Relaxed structures: amorphous Si64B20Al16 oxide

A learned potential made each cell by melting and quenching, and DFT then relaxed it at 0 K.

A cell of the glass, with its volume free (Al5B7O64Si23), relaxed in r2SCAN+rVV10:
99
Lattice="11.2404 0 0 0 11.2404 0 0 0 11.2404" pbc="T T T"
O 1.018 3.303 0.148
O 3.365 10.119 0.164
Si 1.829 10.587 0.236
Si 2.312 2.368 0.352
B 0.46 4.49 0.464
Si 4.93 10.327 0.473
Si 6.576 3.755 0.637
O 5.171 4.536 0.608
O 5.488 8.834 0.872
O 6.563 2.204 1.08
O 3.086 6.757 1.244
O 0.638 7.831 1.405
O 0.929 5.208 1.526
Al 4.365 5.667 1.631
O 5.182 0.084 1.749
O 7.54 4.576 1.679
O 1.213 10.381 1.706
O 2.964 2.492 1.817
O 9.905 9.695 1.818
Si 1.619 6.62 1.856
O 7.775 0.007 2.022
Si 6.491 0.982 2.148
Si 0.162 9.233 2.112
Si 6.106 8.255 2.253
O 7.665 8.573 2.263
O 5.89 6.55 2.363
Si 8.515 9.926 2.644
O 3.694 4.801 2.932
Si 7.004 5.347 2.991
Si 3.045 3.368 3.219
O 3.067 8.698 3.527
O 5.409 8.923 3.525
O 6.424 1.635 3.642
O 1.604 6.625 3.589
O 8.122 6.165 3.74
O 0.399 8.96 3.682
O 1.608 3.569 3.881
O 6.245 4.286 3.953
B 4.206 9.243 4.096
O 4.107 2.643 4.245
Si 1.702 8.192 4.226
O 8.692 10.081 4.202
O 10.582 5.353 4.325
Si 5.692 2.83 4.465
Al 1.009 5.038 4.556
Si 9.317 6.162 4.855
O 4.135 9.98 5.211
O 9.589 7.623 5.372
Al 9.337 9.326 5.622
O 1.685 8.332 5.809
O 10.83 10.081 6.047
O 6.032 2.717 6.073
O 8.703 5.222 6.073
O 1.601 5.232 6.161
O 5.937 8.188 6.552
Al 4.615 9.351 6.72
Si 0.903 9.497 6.682
O 10.576 3.373 6.935
O 1.934 10.745 6.905
O 8.313 9.542 7.021
Si 9.349 4.397 7.245
O 0.724 1.526 7.301
B 10.777 2.095 7.398
B 1.755 0.667 7.542
Si 6.932 9 7.519
Si 6.292 2.874 7.647
O 8.173 3.217 7.567
Si 2.166 5.088 7.632
O 5.846 10.371 7.666
O 2.917 3.638 7.887
O 3.304 6.185 7.935
O 9.702 1.402 8.012
B 8.482 1.917 8.003
O 3.557 8.834 7.955
O 0.612 8.776 8.077
O 7.223 1.427 8.297
O 6.065 4.335 8.316
O 4.993 1.986 8.419
O 2.701 1.042 8.461
O 9.626 5.287 8.546
Si 3.406 2.445 8.817
O 0.985 5.214 8.757
Si 3.523 7.511 8.838
Al 5.831 0.37 8.869
O 7 8.27 8.977
B 6.24 7.233 9.441
B 6.674 4.76 9.491
Si 10.878 5.719 9.505
Si 0.858 8.381 9.598
O 4.9 7.297 9.669
O 6.88 6.058 9.768
O 10.918 7.293 9.871
O 2.27 7.631 9.861
O 7.139 3.774 10.341
O 3.385 2.734 10.398
O 5.636 11.001 10.427
O 0.874 9.756 10.46
O 10.692 4.945 10.908
O 1.758 0.918 11.195

A cell of the glass, with its volume free (Al6B8O67Si23), relaxed in r2SCAN+rVV10:
104
Lattice="11.1922 0 0 0 11.1922 0 0 0 11.1922" pbc="T T T"
Al 1.367 5.742 0.066
O 8.98 7.972 0.181
Si 3.355 0.512 0.452
Si 3.198 3.431 0.777
O 1.942 4.359 0.98
O 1.791 7.092 1.123
O 5.845 7.657 1.193
O 3.088 1.871 1.258
O 7.159 2.855 1.313
O 3.057 10.417 1.378
O 4.494 3.946 1.641
Si 9.187 7.845 1.73
O 10.511 6.987 2.094
B 3.79 9.647 2.221
B 4.719 5.115 2.287
O 9.462 9.356 2.287
B 7.032 2.321 2.545
Si 2.593 7.092 2.486
O 5.066 10.082 2.497
O 6.687 0.999 2.618
O 6.003 5.469 2.635
O 3.731 5.976 2.642
Si 6.38 7.048 2.6
O 7.987 7.188 2.558
O 3.275 8.538 2.794
B 10.406 9.829 3.116
O 10.571 11.149 3.273
Si 5.839 11.112 3.435
Si 11.18 7.201 3.534
O 7.284 3.061 3.676
O 1.505 6.77 3.69
O 0.01 8.888 3.87
O 5.88 7.807 3.96
O 4.709 0.695 4.323
O 6.863 10.252 4.349
O 0.405 2.122 4.384
O 10.151 6.628 4.632
Si 10.903 0.692 4.688
Si 6.554 8.801 5.053
Si 6.876 3.415 5.19
O 9.44 0.805 5.421
Si 4.32 1.766 5.449
O 5.312 3.024 5.403
O 2.792 2.197 5.516
O 7.962 8.103 5.453
O 0.653 10.93 5.547
O 7.2 4.958 5.578
Si 1.221 2.701 5.677
O 1.163 4.311 5.749
Si 9.371 7.441 5.793
Al 0.588 9.248 5.752
O 2.079 8.612 6.232
O 7.739 2.568 6.285
O 10.36 8.499 6.443
O 5.695 9.174 6.373
Si 8.515 1.213 6.639
O 2.522 6.315 6.552
B 7.558 5.482 6.788
O 8.917 6.125 6.785
O 4.615 0.821 6.866
O 0.454 2.105 6.931
B 2.694 7.63 6.917
O 7.408 0.091 7.132
Si 1.476 5.227 7.062
Al 5.745 10.605 7.318
O 0.148 6.014 7.613
B 3.522 0.818 7.831
O 6.975 5.507 7.943
O 3.468 7.873 8.024
O 9.252 1.205 8.14
O 4.625 4.129 8.151
O 1.99 4.246 8.234
Si 9.863 5.939 8.236
O 3.129 10.769 8.155
O 3.074 1.956 8.311
Al 11.09 1.468 8.416
O 0.493 11.06 8.669
Si 3.312 3.514 8.789
O 9.523 4.473 8.775
Al 8.01 0.057 8.946
O 9.33 7.227 9.009
Al 5.912 4.763 9.124
O 6.024 10.87 9.084
Si 1.871 10.556 9.266
O 8.72 9.781 9.404
Si 2.941 7.792 9.566
O 0.082 2.623 9.669
O 1.864 9.021 9.712
O 6.68 3.418 9.894
O 2.252 6.388 9.874
O 6.855 8.05 9.918
Si 8.459 8.279 9.888
Si 10.312 3.82 10.105
B 5.952 0.419 10.249
O 2.315 0.369 10.449
O 7.277 1.013 10.434
O 3.528 3.391 10.378
O 5.499 5.867 10.393
O 4.246 8.204 10.46
O 10.984 5.123 10.757
Si 5.622 7.402 10.78
O 9.115 3.051 10.923
Si 7.56 2.689 10.964
O 4.926 0.566 11.077

A cell of the glass, with its volume free (Al6B8O67Si23), relaxed in r2SCAN+rVV10:
104
Lattice="11.5275 0 0 0 11.5275 0 0 0 11.5275" pbc="T T T"
O 1.829 0.829 0.249
Si 9.544 7.42 0.22
O 2.31 3.498 0.4
Al 7.667 0.748 0.598
O 0.354 5.368 0.659
O 11.071 0.662 0.859
O 7.684 10.668 0.884
B 0.884 0.221 1.007
O 4.824 9.139 1.022
O 9.168 6.139 1.174
O 9.824 8.681 1.162
O 4.638 4.236 1.499
B 5.455 5.342 1.605
O 4.929 6.592 1.587
Si 3.05 4.059 1.706
O 6.784 5.122 1.725
O 8.731 1.579 1.754
Al 8.329 9.335 1.81
O 7.094 8.126 1.877
O 1.215 10.825 1.904
Si 5.521 8.053 2.011
Si 0.814 5.71 2.144
Si 10.357 1.205 2.189
O 2.42 5.478 2.191
Si 8.225 5.549 2.343
O 11.035 2.578 2.636
O 0.444 7.204 2.649
O 8.793 4.129 2.841
O 2.625 2.98 2.864
Al 8.079 2.622 3.182
O 0.147 4.762 3.255
O 10.491 0.115 3.368
O 6.426 2.227 3.355
O 8.75 9.683 3.486
Al 1.458 10.253 3.477
B 11.087 3.587 3.571
O 5.078 8.298 3.56
O 2.483 8.858 3.582
O 8.079 6.446 3.698
Si 0.042 7.662 4.14
O 11.444 9.363 4.092
B 2.983 3.133 4.161
Si 10.008 10.326 4.174
O 4.43 0.773 4.285
Si 3.798 8.636 4.448
Si 5.322 2.119 4.491
O 4.306 3.399 4.453
O 8.852 1.958 4.565
O 10.135 7.2 4.618
B 8.758 7.114 4.662
O 1.987 11.373 4.701
O 10.7 3.443 4.873
O 2.077 3.044 5.182
O 1.114 7.08 5.223
B 9.651 2.713 5.348
Si 3.475 11.422 5.288
O 4.056 9.914 5.4
O 3.509 7.289 5.479
B 2.284 6.557 5.64
O 8.143 7.639 5.743
O 9.842 10.664 5.738
O 5.763 2.097 6.095
O 2.475 5.365 6.259
Si 2.272 3.786 6.623
O 9.384 2.83 6.687
O 5.745 8.256 6.663
O 7.714 10.088 6.676
B 8.834 10.855 6.655
O 3.663 0.588 6.774
Si 7.312 8.504 6.812
Al 4.556 7.087 7.052
Si 4.576 1.856 7.185
O 3.591 3.135 7.387
O 0.957 3.629 7.523
O 9.001 0.32 7.594
O 5.31 5.61 7.601
Si 9.323 1.856 7.943
O 3.265 7.396 8.163
O 7.78 8.079 8.306
O 5.46 1.413 8.595
O 10.672 2.086 8.789
O 8.093 2.358 8.9
Si 0.33 3.183 8.956
Si 5.519 5.306 9.164
Si 6.615 2.369 9.423
O 5.892 3.753 9.52
O 1.519 2.427 9.711
O 6.825 6.061 9.742
Si 3.075 6.904 9.681
Si 7.2 7.635 9.739
O 11.303 4.468 9.772
O 4.177 5.715 9.993
O 1.615 6.289 9.978
O 5.851 8.433 10.12
Al 4.89 0.634 10.234
O 4.48 10.571 10.376
Si 0.238 5.776 10.627
O 3.893 1.887 10.695
O 10.667 6.957 10.66
O 3.303 8.165 10.674
O 6.591 1.369 10.81
O 8.301 7.892 10.841
Si 4.612 9.075 10.943
Si 2.363 2.152 11.042

A cell of the glass, with its volume free (Al5B7O64Si23), relaxed in r2SCAN+rVV10:
99
Lattice="11.0062 0 0 0 11.0062 0 0 0 11.0062" pbc="T T T"
O 6.827 2.329 0.03
B 1.825 0.741 0.053
O 1.734 2.055 0.187
Al 2.695 3.484 0.221
Si 5.334 1.758 0.309
O 4.314 2.989 0.427
O 8.46 10.296 0.351
Al 2.613 9.057 0.572
Si 7.875 3.309 0.78
Si 1.21 6.328 0.928
O 4.293 9.356 0.908
O 1.96 10.737 0.907
Si 9.421 7.359 1.199
O 1.886 4.785 1.284
O 8.037 6.558 1.324
O 2.143 7.549 1.352
O 5.372 0.811 1.626
O 8.968 2.48 1.628
O 10.723 6.463 1.556
O 7.049 4.23 1.827
Si 8.214 9.912 1.921
Si 5.156 10.233 1.913
O 9.262 8.677 2.145
O 6.634 9.594 2.172
Si 7.368 5.669 2.496
O 8.654 0.167 2.789
Si 9.133 1.669 2.992
O 5.995 6.34 2.999
Al 2.184 4.354 3.069
O 2.187 2.604 3.183
O 10.734 1.619 3.265
O 3.747 4.964 3.272
O 4.26 10.274 3.302
O 1.886 10.915 3.586
Si 1.247 1.451 3.687
O 8.442 5.542 3.692
O 0.893 5.086 3.939
B 3.092 10.304 3.893
Si 4.74 5.984 3.953
O 8.269 2.341 4.198
O 3.978 7.384 4.329
O 8.304 9.187 4.435
O 10.021 7.542 4.601
B 9.657 8.857 4.673
O 6.699 0.366 4.92
Si 9.129 6.237 4.994
O 10.612 9.786 4.958
B 0.357 4.704 5.106
O 2.94 9.607 5.12
Si 7.195 1.85 5.334
O 5.714 9.079 5.348
Si 7.138 9.857 5.327
O 1.144 1.221 5.361
O 5.278 5.399 5.358
Si 4.231 8.487 5.459
Al 1.117 10.313 5.536
O 5.935 2.857 5.579
O 10.173 5.126 5.606
O 1.053 3.747 5.86
O 8.051 6.658 6.064
Si 5.548 4.216 6.418
Si 0.761 2.353 6.549
O 7.974 1.715 6.731
O 7.891 9.807 6.746
O 10.271 2.061 6.966
O 3.962 7.996 6.957
O 1.346 10.407 7.248
O 4.119 4.101 7.292
B 8.99 2.295 7.404
O 6.641 4.664 7.461
Al 7.477 6.195 7.615
O 1.832 2.001 7.708
O 1.874 5.635 7.808
O 3.772 0.199 7.941
B 7.465 9.958 8.008
Si 2.2 0.465 8.076
O 6.374 7.469 8.096
O 6.348 10.713 8.241
Si 3.37 5.102 8.287
Si 4.833 7.725 8.329
O 8.72 3.01 8.506
O 8.796 5.758 8.66
O 4.171 6.341 8.929
O 8.213 9.4 8.973
Si 4.924 10.643 8.956
O 10.88 4.212 9.104
Si 9.231 4.355 9.24
Si 1.123 5.172 9.178
O 4.593 9.066 9.243
O 1.647 0.225 9.638
O 2.58 4.305 9.609
O 10.598 10.124 9.74
B 0.914 9.903 9.784
O 1.7 8.887 10.053
O 4.865 0.695 10.163
Si 9.199 9.431 10.201
O 0.995 6.256 10.324
O 9.547 7.936 10.697
O 8.754 4.19 10.77

A cell of the glass, with its volume free (Al7B7O67Si23), relaxed in r2SCAN+rVV10:
104
Lattice="11.1479 0 0 0 11.1479 0 0 0 11.1479" pbc="T T T"
O 7.999 2.994 0.116
O 10.455 6.815 0.208
O 5.403 10.486 0.199
Si 6.439 3.111 0.504
O 6.143 7.946 0.55
O 9.125 9.214 0.482
O 5.922 1.577 0.699
O 3.535 8.631 0.703
O 2.284 4.011 0.866
Si 5.118 9.102 0.92
O 0.363 10.917 0.906
Al 7.77 7.892 1.143
O 10.968 4.819 1.314
O 8.438 6.342 1.504
B 8.518 9.991 1.501
O 8.892 0.136 1.697
O 0.539 2.325 1.749
Si 10.019 6.239 1.817
Si 1.072 3.833 1.946
O 6.09 3.726 1.963
Si 0.583 0.74 2.162
O 7.633 9.296 2.225
O 1.504 8.141 2.394
Al 3.203 8.081 2.459
O 3.974 6.531 2.58
O 4.771 9.308 2.551
O 4.102 1.97 2.66
O 10.423 7.581 2.695
O 1.99 0.444 2.924
B 9.234 0.446 3.002
Si 5.225 3.023 3.134
B 0.393 8.275 3.119
O 10.542 0.613 3.295
O 1.496 4.34 3.368
O 9.818 5.479 3.519
O 8.599 3.121 3.604
Si 3.171 1.181 3.766
O 8.243 0.564 3.944
O 4.439 4.229 3.923
Si 4.349 5.863 3.969
O 6.181 2.265 4.191
Si 4.608 9.64 4.162
O 7.964 7.486 4.26
O 0.273 9.047 4.255
Si 7.74 2.003 4.442
O 3.404 8.531 4.374
O 4.102 11.131 4.419
Si 9.44 4.133 4.515
O 5.651 6.511 4.661
O 2.729 2.282 4.826
Si 9.142 6.525 4.752
Al 2.394 4.032 4.851
O 5.95 9.185 4.917
O 3.065 5.87 5.03
O 10.681 3.447 5.216
Si 6.612 7.715 5.16
O 8.618 5.152 5.498
O 10.256 7.198 5.651
Al 2.924 7.505 5.818
Si 0.037 8.538 5.793
O 8.143 2.303 5.97
B 0.277 3.559 6.394
O 1.492 4.095 6.359
O 1.428 8.065 6.415
O 7.17 7.642 6.661
O 10.396 9.615 6.694
O 4.275 7.602 6.852
O 6.291 1.049 7.201
Si 7.828 1.582 7.382
O 10.814 3.069 7.535
O 8.858 0.38 7.604
B 7.16 8.351 7.851
O 3.655 0.932 7.995
Si 9.495 10.077 7.973
Si 5.138 1.532 8.222
O 5.061 3.154 8.167
O 8.255 9.058 8.225
Si 4.732 7.366 8.37
O 1.132 1.193 8.645
O 7.871 2.688 8.578
O 5.242 5.813 8.576
O 6.067 8.292 8.654
Si 0.116 2.388 8.915
Si 2.587 0.763 9.217
Si 4.883 4.391 9.201
O 3.546 7.769 9.346
O 10.365 10.172 9.301
O 5.639 0.924 9.631
O 3.325 4.439 9.64
O 9.997 1.98 9.822
O 9.488 4.541 9.793
O 2.606 10.473 9.847
Si 8.791 3.095 9.857
O 0.858 3.546 9.921
O 1.04 6.208 10.015
Al 2.646 8.832 10.312
O 2.904 1.921 10.369
Si 2.429 3.462 10.511
O 5.732 4.024 10.534
Al 10.95 5.052 10.53
B 0.47 7.212 10.688
O 0.881 8.525 10.705
B 5.636 0.613 10.944
Al 10.715 9.845 10.942
